Relaxed structures from a DFT study of these cases:
- a C vacancy near the interface of SiO2 on the polar faces of 4H-SiC
- a C vacancy with 4 N in place of 4 Si beside it near the interface of SiO2 on the polar faces of 4H-SiC

They can include metastable forms and reference structures, such as a clean host or a free molecule. Learned potentials proposed many of the starting structures, and made any amorphous part.

A periodic cell (C90H8N4O63Si116, net moment 2 μB), relaxed in r2SCAN:
281
Lattice="11.0972 0 0 -0.4268 11.089 0 -0.8096 0.6209 25.9901" pbc="T T T"
C 4.036 4.659 0.512
C 3.145 7.654 0.637
C 4.913 1.654 0.655
C 0.947 5.328 0.738
C 6.131 6.888 0.718
C 8.251 9.056 0.719
C 10.826 0.14 0.781
C 7.934 1.071 0.752
C 1.859 2.407 0.771
C 9.984 3.079 0.797
C 7.003 3.917 0.797
C 9.159 6.094 0.823
C 0.159 8.317 0.817
C 5.278 9.842 0.799
C 2.293 10.59 0.773
Si 3.601 2.921 1.24
Si 2.729 5.881 1.179
Si 5.708 5.155 1.312
Si 4.85 8.112 1.348
Si 7.007 10.349 1.286
Si 1.434 0.689 1.398
Si 6.568 2.201 1.369
Si 0.576 3.605 1.393
Si 8.709 4.345 1.403
Si -0.251 6.612 1.446
Si 7.827 7.347 1.366
Si 1.871 8.847 1.356
Si 9.958 9.527 1.394
Si 4.008 11.07 1.38
Si 9.606 1.393 1.509
C 2.721 5.874 3.134
C 3.586 2.926 3.174
C 5.692 5.135 3.217
C 7.845 7.342 3.25
C 4.849 8.1 3.234
C 1.878 8.836 3.248
C 7.005 10.337 3.208
C 1.441 0.698 3.283
C 9.569 1.412 3.346
C 6.559 2.176 3.258
C 0.582 3.633 3.271
C 8.701 4.38 3.278
C -0.251 6.597 3.301
C 9.973 9.548 3.276
C 4.005 11.066 3.263
Si 2.302 4.159 3.824
Si 4.416 6.372 3.843
Si 6.143 0.451 3.882
Si 3.156 1.212 3.882
Si 0.174 1.921 3.942
Si 8.263 2.654 3.908
Si 5.27 3.409 3.866
Si 10.411 4.869 3.904
Si 7.402 5.617 3.872
Si 1.467 7.102 3.864
Si 9.552 7.829 3.901
Si 6.563 8.597 3.856
Si 3.58 9.337 3.885
Si 0.592 10.056 3.9
Si 8.695 10.774 3.918
C 2.294 4.165 5.724
C 6.145 0.433 5.779
C 3.157 1.214 5.801
C 0.157 1.919 5.822
C 8.254 2.645 5.791
C 5.26 3.396 5.781
C 10.399 4.873 5.783
C 7.398 5.611 5.765
C 4.42 6.379 5.753
C 1.461 7.11 5.762
C 9.551 7.83 5.782
C 6.563 8.588 5.758
C 3.585 9.339 5.783
C 0.596 10.063 5.796
C 8.692 10.772 5.8
Si 1.453 0.704 6.432
Si 9.529 1.406 6.423
Si 6.542 2.148 6.404
Si 3.548 2.945 6.406
Si 0.597 3.657 6.397
Si 8.684 4.372 6.385
Si 5.68 5.13 6.382
Si 2.724 5.877 6.398
Si -0.25 6.603 6.379
Si 7.832 7.342 6.378
Si 4.862 8.106 6.407
Si 1.888 8.836 6.408
Si 9.985 9.553 6.415
Si 6.99 10.293 6.438
Si 4.017 11.061 6.421
N 3.401 3.077 8.164
C 1.482 0.738 8.327
C 9.516 1.388 8.303
C 6.454 2.039 8.323
C 0.594 3.651 8.278
C 8.662 4.33 8.255
C 5.64 5.095 8.266
C 2.724 5.881 8.301
C -0.247 6.607 8.25
C 7.827 7.327 8.251
C 4.876 8.109 8.312
C 1.923 8.863 8.294
C 10.002 9.556 8.295
C 7.006 10.276 8.34
C 4.113 11.142 8.355
C 5.22 1.32 8.731
Si 9.124 6.108 8.833
Si 1.938 2.48 8.919
Si 9.993 3.1 8.857
Si 6.903 3.84 8.855
Si 3.939 4.563 8.909
Si 1.012 5.373 8.91
Si 6.12 6.833 8.907
Si 3.18 7.602 8.925
Si 0.195 8.329 8.908
Si 8.291 9.036 8.926
Si -0.687 11.295 8.928
Si 7.798 0.902 9.025
Si 5.313 9.841 9.029
Si 2.342 10.603 8.962
N 7.012 4.068 10.557
C 10.006 3.074 10.705
C 9.157 6.098 10.677
N 2.099 10.479 10.696
C 1.028 5.346 10.811
C 6.108 6.827 10.793
C 3.193 7.601 10.817
C 0.201 8.282 10.792
C 8.343 8.973 10.815
C -0.705 11.307 10.808
C 2.052 2.509 10.864
C 3.92 4.433 10.858
C 7.732 0.861 10.988
C 5.348 9.897 10.984
Si 8.678 4.345 11.052
Si 1.51 0.684 11.345
Si 5.742 5.01 11.321
Si 0.584 3.62 11.434
Si 2.743 5.84 11.434
Si -0.271 6.553 11.395
Si 7.868 7.242 11.406
Si 1.895 8.84 11.367
Si 10.043 9.529 11.409
Si 9.51 1.421 11.493
N 3.362 3.097 11.528
Si 4.888 8.105 11.502
Si 7.122 10.157 11.539
C 6.453 1.109 11.893
C 5.034 11.151 11.896
C 8.695 4.267 12.77
C 3.516 2.934 13.102
C 1.514 0.632 13.176
C 6.588 1.952 13.234
C 5.823 4.984 13.17
C 1.927 8.796 13.233
C 4.198 10.971 13.246
C 2.784 5.842 13.327
C -0.28 6.485 13.297
C 7.913 7.187 13.309
C 10.065 9.508 13.28
C 9.607 1.393 13.449
C 0.546 3.594 13.369
C 4.959 7.987 13.424
C 7.119 10.151 13.428
Si 3.24 1.12 13.707
Si 5.315 3.277 13.692
Si 8.319 2.777 13.784
Si 10.158 4.723 13.809
Si 7.611 5.35 13.769
Si 0.674 10.018 13.844
Si 0.269 1.839 13.949
Si 4.568 6.213 13.868
Si 1.439 7.065 13.861
Si 9.616 7.759 13.861
Si 2.228 4.176 13.966
Si 6.708 8.432 14.03
Si 3.619 9.191 13.953
Si 8.796 10.708 13.98
Si 5.828 11.389 14.07
C 8.646 4.289 15.094
H 1.298 7.196 15.308
O 3.084 1.048 15.371
O 5.373 3.402 15.356
O 4.86 6.001 15.479
O 9.58 7.893 15.493
O 0.79 10.214 15.479
O 0.547 1.643 15.601
O 1.991 4.456 15.596
O 3.382 8.963 15.59
O 8.817 10.469 15.614
O 7.037 8.483 15.666
O 5.68 11.399 15.67
Si 1.697 0.554 16.114
H 8.623 4.306 16.18
Si 8.541 8.956 16.163
Si 5.192 4.671 16.362
Si 2.454 5.083 17.031
O 2.584 6.699 17.012
Si 3.148 8.23 17.044
H 10.447 1.642 17.069
Si 6.257 0.718 17.209
O 7.461 1.79 17.327
O 3.898 4.401 17.295
O 6.329 4.966 17.474
O 4.891 1.428 17.744
O 4.609 8.214 17.728
O 8.824 8.928 17.725
O 1.402 11.483 17.72
O 10.041 1.431 17.921
O 2.114 9.038 18.003
O 6.153 10.418 17.988
O 1.568 4.586 18.295
Si 8.664 2.12 18.363
O 8.848 3.737 18.473
O 9.01 6.448 18.678
Si 5.631 9.034 18.66
Si 8.446 7.948 18.944
Si 1.534 10.293 18.858
O 6.831 8.019 19.041
Si 5.904 4.937 19.084
Si 4.536 2.163 19.153
O 2.975 2.557 19.297
O 5.448 3.438 19.445
Si 8.737 5.036 19.438
H 4.88 5.923 19.415
Si 1.893 3.704 19.634
O 0.1 10.04 19.567
O 8.195 1.464 19.768
O 7.224 5.176 19.988
O 4.878 9.459 20.014
O 2.544 10.599 20.111
O 0.512 3.028 20.154
O 4.982 1.096 20.274
O 9.121 8.548 20.269
O 9.757 4.845 20.671
Si 4.081 10.696 20.663
Si -0.947 9.692 20.762
O 2.438 4.648 20.866
Si 8.689 1.143 21.267
Si -0.517 3.591 21.29
O 9.275 10.962 21.262
O 9.558 2.436 21.74
O 1.049 6.688 21.751
O -0.159 9.044 22.026
O 7.36 0.905 22.194
Si 1.655 5.239 22.167
O 4.528 10.638 22.223
O 0.417 4.205 22.485
Si 0.208 7.653 22.744
Si 5.618 11.524 23.057
O 9.965 6.837 23.208
O 2.529 5.5 23.505
O 5.194 1.575 23.799
O 1.148 7.929 24.04
O 8.817 4.497 24.11
O 4.137 3.723 24.25
O 9.729 2.063 24.339
O 5.062 6.024 24.325
O 3.923 8.221 24.286
O 6.659 8.276 24.301
O 2.359 10.148 24.348
O 6.151 10.687 24.322
O -0.021 11.284 24.347
O 2.61 1.617 24.379
O 8.696 10.401 24.352
Si 9.578 5.917 24.477
Si 3.671 5.193 24.617
Si 4.076 2.219 24.752
Si 5.301 7.544 24.84
Si 2.425 8.592 24.777
Si 7.3 9.7 24.855
Si 1.479 11.356 24.919
Si 9.61 11.659 24.907
Si 8.765 3.159 25.06
O 7.404 2.185 25.341
O -0.11 5.695 25.295
O 8.536 6.8 25.364
H 0.965 3.035 25.666
H 6.221 4.522 25.693
H -0.672 8.893 25.712
H 4.434 10.477 25.696

A periodic cell (C90H8N4O63Si116, charge -1, net moment 1 μB), relaxed in r2SCAN:
281
Lattice="11.0972 0 0 -0.4268 11.089 0 -0.8096 0.6209 25.9901" pbc="T T T"
C 4.047 4.659 0.505
C 4.926 1.655 0.647
C 3.156 7.656 0.629
C 0.957 5.325 0.734
C 6.142 6.89 0.706
C 8.262 9.057 0.709
C 10.837 0.141 0.772
C 7.946 1.067 0.75
C 1.869 2.407 0.762
C 9.995 3.076 0.789
C 7.018 3.917 0.784
C 9.17 6.095 0.82
C 0.171 8.319 0.812
C 5.292 9.844 0.79
C 2.305 10.592 0.765
Si 3.612 2.921 1.232
Si 2.739 5.882 1.173
Si 5.723 5.156 1.302
Si 4.863 8.115 1.342
Si 7.02 10.349 1.288
Si 1.445 0.69 1.394
Si 6.583 2.203 1.363
Si 0.586 3.602 1.392
Si 8.721 4.345 1.399
Si -0.238 6.614 1.443
Si 7.839 7.349 1.361
Si 1.884 8.85 1.353
Si 9.97 9.53 1.392
Si 4.022 11.072 1.375
Si 9.618 1.392 1.51
C 2.735 5.88 3.122
C 6.579 2.183 3.246
C 3.601 2.93 3.155
C 5.712 5.142 3.199
C 7.862 7.349 3.242
C 4.865 8.106 3.224
C 1.896 8.842 3.241
C 7.022 10.34 3.204
C 1.455 0.7 3.275
C 9.587 1.414 3.344
C 0.595 3.632 3.267
C 8.719 4.383 3.269
C -0.234 6.604 3.295
C 9.988 9.553 3.274
C 4.023 11.071 3.253
Si 5.286 3.416 3.849
Si 2.317 4.162 3.813
Si 4.434 6.376 3.832
Si 6.162 0.459 3.879
Si 3.173 1.217 3.872
Si 8.284 2.658 3.912
Si 10.428 4.875 3.9
Si 7.423 5.622 3.865
Si 1.484 7.112 3.861
Si 9.568 7.835 3.903
Si 6.578 8.601 3.856
Si 3.598 9.344 3.885
Si 0.609 10.059 3.901
Si 8.711 10.781 3.926
Si 0.191 1.919 3.95
C 5.278 3.41 5.744
C 2.311 4.173 5.702
C 4.439 6.383 5.731
C 6.172 0.448 5.765
C 3.178 1.224 5.777
C 0.179 1.914 5.833
C 8.281 2.654 5.788
C 10.422 4.885 5.773
C 7.426 5.619 5.751
C 1.482 7.128 5.758
C 9.572 7.84 5.782
C 6.58 8.594 5.753
C 3.608 9.353 5.781
C 0.618 10.065 5.797
C 8.711 10.779 5.805
Si 1.488 0.698 6.434
Si 6.56 2.171 6.399
Si 3.574 2.954 6.384
Si 0.617 3.663 6.383
Si 8.71 4.379 6.388
Si 5.709 5.136 6.359
Si 2.742 5.885 6.374
Si -0.227 6.614 6.38
Si 7.851 7.35 6.381
Si 4.88 8.105 6.405
Si 1.918 8.853 6.419
Si 10.002 9.563 6.425
Si 7.008 10.301 6.445
Si 4.048 11.088 6.419
Si 9.541 1.408 6.464
N 3.441 3.074 8.132
C 5.685 5.104 8.232
C 1.542 0.713 8.345
C 9.526 1.377 8.34
C 6.48 2.11 8.263
C 0.615 3.656 8.25
C 8.703 4.345 8.256
C 2.738 5.886 8.26
C -0.213 6.621 8.251
C 7.853 7.332 8.252
C 4.892 8.093 8.297
C 1.964 8.886 8.33
C 10.028 9.564 8.307
C 7.026 10.254 8.332
C 4.169 11.165 8.314
Si 6.942 3.841 8.845
Si 3.98 4.588 8.836
Si 9.153 6.119 8.833
Si -0.224 0.22 8.936
Si 1.956 2.482 8.861
Si 10.019 3.09 8.859
Si 1.041 5.37 8.898
Si 6.141 6.826 8.898
Si 3.207 7.583 8.922
Si 0.223 8.35 8.91
Si 8.3 9.052 8.924
Si 2.481 10.627 8.949
C 5.571 1.087 8.973
Si 5.312 9.853 9
Si 7.627 0.894 9.101
N 7.065 4.059 10.553
C 10.086 3.107 10.712
C 3.948 4.412 10.743
C 9.181 6.136 10.678
C 2.133 2.532 10.772
C 1.054 5.352 10.803
C 6.129 6.774 10.79
C 3.195 7.526 10.825
C 0.22 8.332 10.792
C 8.259 9.064 10.814
C -0.54 11.306 10.82
C 5.13 9.816 10.939
N 2.534 10.49 10.902
C 7.876 0.993 11.067
N 3.526 3.006 11.082
Si 8.724 4.359 11.066
Si 5.765 4.949 11.335
Si 1.643 0.748 11.428
Si 0.657 3.632 11.448
Si 2.768 5.77 11.444
Si -0.24 6.57 11.392
Si 7.864 7.279 11.395
Si 1.93 8.749 11.439
Si 10.019 9.568 11.405
Si 9.667 1.456 11.507
Si 4.89 8.004 11.493
Si 6.916 10.287 11.514
C 3.96 10.554 11.642
C 6.806 1.405 12.004
C 8.756 4.301 12.787
C 5.843 4.95 13.205
C 3.991 10.861 13.167
C 1.538 0.636 13.251
C 6.766 2.088 13.273
C 2.807 5.778 13.344
C -0.258 6.509 13.284
C 7.91 7.213 13.288
C 1.89 8.747 13.284
C 10.021 9.528 13.261
C 0.61 3.587 13.386
C 4.934 7.963 13.42
C 7.037 10.176 13.372
C 9.654 1.419 13.473
Si 6.125 0.33 13.779
C 3.609 2.85 13.836
Si 10.236 4.763 13.807
Si 7.653 5.373 13.773
Si 9.61 7.773 13.839
Si 3.229 1.092 13.946
Si 8.438 2.864 13.89
Si 5.357 3.276 13.934
Si 4.58 6.182 13.881
Si 1.454 7.003 13.886
Si 0.625 10 13.865
Si 8.737 10.741 13.946
Si 0.301 1.842 13.994
Si 6.675 8.446 13.994
Si 3.568 9.13 14.021
Si 2.304 4.099 14.084
C 8.796 4.405 15.116
H 1.312 7.122 15.332
O 5.957 0.405 15.432
O 5.801 3.55 15.543
O 4.836 6.031 15.504
O 9.565 7.906 15.471
O 0.602 10.127 15.514
O 3.064 0.653 15.55
O 0.583 1.619 15.648
O 7.014 8.482 15.63
O 3.342 8.853 15.641
O 8.736 10.478 15.579
O 1.845 4.522 15.654
Si 8.514 8.959 16.131
Si 1.6 0.415 16.193
H 8.796 4.452 16.201
Si 5.252 4.77 16.448
Si 6.185 0.693 16.999
H 10.455 1.714 17.08
Si 2.428 5.042 17.062
O 2.527 6.654 17.114
Si 3.111 8.161 17.101
O 7.455 1.679 17.215
O 3.894 4.365 17.245
O 6.254 5.234 17.63
O 4.887 1.423 17.669
O 8.818 8.916 17.697
O 6.045 10.355 17.742
O 4.569 8.113 17.781
O 1.262 11.416 17.804
O 10.019 1.486 17.913
O 2.103 9.008 18.055
Si 8.583 2.077 18.304
O 1.575 4.533 18.346
O 8.675 3.703 18.458
O 8.953 6.411 18.648
Si 5.612 9.032 18.576
Si 8.427 7.926 18.907
Si 1.508 10.243 18.917
O 6.819 8.043 19
Si 4.576 2.155 19.084
Si 5.874 4.986 19.214
O 3.017 2.531 19.29
O 5.499 3.426 19.372
Si 8.685 5.005 19.425
O 0.091 9.961 19.637
O 8.146 1.389 19.712
Si 1.917 3.644 19.66
H 4.807 5.862 19.692
O 4.929 9.522 19.947
O 7.22 5.189 20.096
O 2.545 10.585 20.139
O 5.009 1.1 20.221
O 0.552 2.938 20.184
O 9.097 8.489 20.256
O 9.79 4.788 20.58
Si 4.099 10.712 20.628
Si -0.994 9.634 20.787
O 2.443 4.59 20.903
Si 8.654 1.109 21.216
O 9.222 10.913 21.249
Si -0.518 3.541 21.254
O 9.527 2.402 21.68
O 1.05 6.66 21.757
O -0.217 9.008 22.066
O 7.341 0.904 22.168
Si 1.636 5.201 22.176
O 4.529 10.64 22.192
O 0.379 4.181 22.469
Si 0.205 7.62 22.754
Si 5.613 11.515 23.039
O 9.966 6.796 23.203
O 2.502 5.46 23.521
O 5.194 1.563 23.791
O 1.157 7.912 24.038
O 8.806 4.485 24.108
O 4.161 3.721 24.245
O 9.735 2.061 24.321
O 5.051 6.03 24.306
O 3.93 8.231 24.276
O 6.668 8.271 24.292
O 2.354 10.144 24.334
O 8.701 10.403 24.343
O 6.154 10.676 24.299
O -0.014 11.287 24.339
O 2.617 1.618 24.373
Si 9.576 5.896 24.481
Si 3.671 5.185 24.615
Si 4.085 2.217 24.748
Si 5.305 7.545 24.831
Si 2.43 8.591 24.772
Si 7.306 9.698 24.847
Si 1.485 11.358 24.913
Si 9.616 11.66 24.898
Si 8.771 3.148 25.057
O 7.416 2.17 25.336
O -0.109 5.682 25.294
O 8.542 6.795 25.359
H 0.97 3.035 25.658
H 6.237 4.523 25.679
H -0.66 8.897 25.706
H 4.452 10.481 25.688

A periodic cell (C90H8N4O63Si116, charge -1, net moment 1 μB), relaxed in r2SCAN:
281
Lattice="11.0972 0 0 -0.4268 11.089 0 -0.8096 0.6209 25.9901" pbc="T T T"
C 4.043 4.664 0.501
C 4.921 1.659 0.642
C 3.152 7.66 0.628
C 7.941 1.072 0.747
C 0.952 5.33 0.733
C 6.139 6.895 0.705
C 8.259 9.06 0.708
C 10.831 0.145 0.769
C 1.863 2.412 0.757
C 9.989 3.081 0.789
C 7.013 3.923 0.781
C 9.166 6.099 0.819
C 0.166 8.324 0.81
C 5.287 9.848 0.788
C 2.3 10.597 0.76
Si 3.607 2.927 1.224
Si 2.735 5.887 1.17
Si 5.718 5.162 1.299
Si 4.859 8.119 1.34
Si 1.879 8.855 1.35
Si 7.016 10.352 1.282
Si 1.439 0.695 1.388
Si 6.577 2.208 1.356
Si 0.582 3.607 1.389
Si 8.717 4.349 1.397
Si -0.243 6.618 1.442
Si 7.835 7.354 1.361
Si 9.965 9.534 1.39
Si 4.017 11.076 1.368
Si 9.613 1.396 1.507
C 3.595 2.937 3.147
C 2.731 5.886 3.121
C 6.573 2.189 3.241
C 5.707 5.148 3.197
C 7.857 7.354 3.243
C 4.862 8.111 3.224
C 1.891 8.847 3.237
C 7.019 10.344 3.2
C 4.017 11.077 3.248
C 1.448 0.705 3.269
C 9.581 1.418 3.342
C 0.591 3.638 3.264
C 8.714 4.388 3.268
C -0.239 6.608 3.293
C 9.983 9.558 3.273
Si 5.279 3.423 3.84
Si 2.312 4.169 3.81
Si 4.429 6.382 3.832
Si 6.159 0.464 3.866
Si 3.164 1.225 3.859
Si 0.185 1.924 3.945
Si 8.278 2.663 3.905
Si 10.423 4.88 3.898
Si 7.418 5.627 3.864
Si 1.479 7.116 3.86
Si 9.564 7.84 3.903
Si 6.574 8.608 3.858
Si 3.593 9.348 3.88
Si 0.604 10.063 3.898
Si 8.706 10.784 3.924
C 5.266 3.42 5.737
C 2.306 4.18 5.7
C 4.437 6.391 5.735
C 6.168 0.455 5.752
C 3.164 1.236 5.76
C 0.172 1.921 5.828
C 8.271 2.657 5.786
C 10.416 4.888 5.771
C 7.422 5.625 5.751
C 1.477 7.131 5.754
C 9.568 7.844 5.782
C 6.577 8.604 5.76
C 3.604 9.36 5.776
C 0.612 10.069 5.793
C 8.704 10.782 5.808
Si 1.481 0.702 6.432
Si 9.54 1.413 6.45
Si 6.542 2.182 6.365
Si 3.561 2.961 6.382
Si 0.612 3.668 6.382
Si 8.706 4.384 6.386
Si 5.706 5.142 6.359
Si 2.737 5.891 6.377
Si -0.23 6.617 6.382
Si 7.849 7.355 6.384
Si 4.875 8.116 6.408
Si 1.911 8.855 6.423
Si 10.001 9.565 6.429
Si 4.034 11.103 6.375
Si 7.002 10.31 6.453
N 3.443 3.069 8.132
C 0.617 3.658 8.247
C 5.688 5.086 8.231
C 1.552 0.714 8.327
C 9.526 1.386 8.333
C 6.444 2.065 8.269
C 8.697 4.338 8.254
C 2.74 5.887 8.261
C -0.216 6.62 8.251
C 7.85 7.336 8.253
C 4.888 8.108 8.303
C 1.963 8.886 8.318
C 10.024 9.566 8.308
C 4.186 11.209 8.271
C 7.022 10.277 8.361
Si 3.975 4.588 8.844
Si 9.151 6.123 8.841
C 5.548 1.083 8.879
Si 1.953 2.478 8.873
Si 10.03 3.104 8.868
Si 6.954 3.838 8.868
Si 1.041 5.374 8.908
Si 6.143 6.827 8.911
Si 3.196 7.587 8.94
Si 0.224 8.349 8.922
Si 8.3 9.053 8.942
Si -0.633 11.3 8.948
Si 2.487 10.617 9.009
Si 7.752 0.908 9.122
Si 5.308 9.852 9.051
N 7.068 4.051 10.563
C 10.095 3.111 10.715
C 3.949 4.407 10.746
C 9.175 6.131 10.681
C 2.119 2.549 10.779
C 1.052 5.359 10.807
C 6.127 6.768 10.796
C 3.195 7.508 10.835
C 0.204 8.316 10.797
C 8.252 9.064 10.825
C -0.543 11.307 10.825
C 2.573 10.488 10.933
C 5.127 9.813 10.982
C 7.899 1.002 11.067
N 3.534 2.994 11.062
Si 8.732 4.358 11.078
Si 5.762 4.948 11.345
Si 1.681 0.734 11.435
Si -0.243 6.573 11.397
Si 7.861 7.278 11.404
Si 1.928 8.766 11.446
Si 10.025 9.567 11.413
Si 9.688 1.459 11.522
Si 0.67 3.64 11.455
Si 2.77 5.769 11.452
Si 4.883 8.002 11.508
Si 6.91 10.299 11.536
N 3.946 10.579 11.639
C 6.816 1.385 12.02
C 8.765 4.302 12.794
C 5.849 4.944 13.212
C 4.008 10.841 13.172
C 1.534 0.645 13.269
C 6.782 2.088 13.275
C -0.256 6.506 13.289
C 7.914 7.211 13.294
C 1.888 8.728 13.306
C 10.029 9.528 13.268
C 0.615 3.588 13.393
C 2.81 5.771 13.352
C 4.94 7.953 13.43
C 7.051 10.175 13.387
C 9.662 1.421 13.484
C 3.617 2.845 13.827
Si 10.244 4.764 13.814
Si 7.658 5.372 13.778
Si 9.616 7.773 13.843
Si 5.704 11.414 13.775
Si 3.237 1.084 13.935
Si 8.447 2.865 13.892
Si 5.362 3.269 13.938
Si 4.581 6.176 13.889
Si 1.456 6.999 13.902
Si 0.639 9.999 13.872
Si 0.312 1.842 14.01
Si 6.678 8.444 14.001
Si 3.57 9.126 14.027
Si 8.749 10.738 13.956
Si 2.313 4.093 14.087
C 8.797 4.401 15.12
O 5.956 0.405 15.43
H 1.302 7.078 15.35
O 3.08 0.65 15.546
O 5.807 3.54 15.547
O 4.839 6.019 15.512
O 9.57 7.904 15.475
O 0.607 10.129 15.524
O 7.022 8.48 15.638
O 8.747 10.478 15.589
O 0.591 1.625 15.668
O 1.861 4.504 15.662
O 3.349 8.834 15.652
Si 8.522 8.959 16.136
Si 1.615 0.416 16.193
H 8.793 4.445 16.206
Si 5.258 4.759 16.454
Si 6.187 0.687 16.996
H 10.469 1.699 17.092
Si 2.437 5.028 17.07
O 2.535 6.639 17.131
Si 3.114 8.148 17.109
O 7.461 1.669 17.213
O 3.904 4.351 17.259
O 6.263 5.222 17.635
O 4.895 1.42 17.676
O 8.827 8.914 17.703
O 6.044 10.347 17.741
O 4.569 8.101 17.798
O 1.284 11.413 17.807
O 10.024 1.476 17.923
O 2.103 8.994 18.062
Si 8.587 2.07 18.303
O 1.579 4.515 18.35
O 8.68 3.697 18.455
O 8.961 6.405 18.647
Si 5.618 9.025 18.579
Si 8.436 7.921 18.907
Si 1.517 10.237 18.916
O 6.828 8.038 19.001
Si 4.586 2.148 19.091
Si 5.882 4.979 19.219
O 3.027 2.523 19.306
O 5.509 3.419 19.385
Si 8.692 4.999 19.422
O 0.097 9.967 19.638
O 8.143 1.389 19.713
Si 1.923 3.632 19.666
H 4.816 5.855 19.698
O 4.946 9.517 19.956
O 7.23 5.183 20.099
O 2.555 10.574 20.141
O 5.018 1.092 20.228
O 0.561 2.925 20.195
O 9.108 8.481 20.257
O 9.8 4.78 20.575
Si 4.106 10.704 20.629
Si -0.99 9.635 20.783
O 2.443 4.588 20.907
Si 8.654 1.107 21.214
O 9.22 10.909 21.247
Si -0.515 3.534 21.254
O 9.528 2.398 21.683
O 1.046 6.66 21.757
O -0.214 9.013 22.068
O 7.343 0.902 22.172
Si 1.632 5.2 22.175
O 4.53 10.634 22.197
O 0.376 4.179 22.473
Si 0.203 7.623 22.751
Si 5.612 11.515 23.037
O 9.961 6.802 23.203
O 2.497 5.463 23.522
O 5.191 1.566 23.786
O 1.153 7.912 24.039
O 8.799 4.492 24.109
O 4.161 3.726 24.244
O 9.73 2.066 24.321
O 5.049 6.035 24.305
O 3.926 8.236 24.276
O 6.664 8.277 24.289
O 2.349 10.147 24.332
O 8.698 10.406 24.342
O 6.151 10.684 24.305
O -0.019 11.293 24.336
O 2.614 1.623 24.369
Si 9.571 5.902 24.479
Si 3.668 5.19 24.611
Si 4.083 2.22 24.741
Si 5.302 7.55 24.828
Si 2.425 8.594 24.769
Si 7.303 9.703 24.844
Si 1.481 11.362 24.908
Si 9.611 11.664 24.895
Si 8.766 3.154 25.055
O 7.41 2.177 25.334
O -0.114 5.686 25.293
O 8.537 6.8 25.359
H 0.963 3.04 25.652
H 6.234 4.531 25.677
H -0.666 8.902 25.704
H 4.449 10.483 25.685
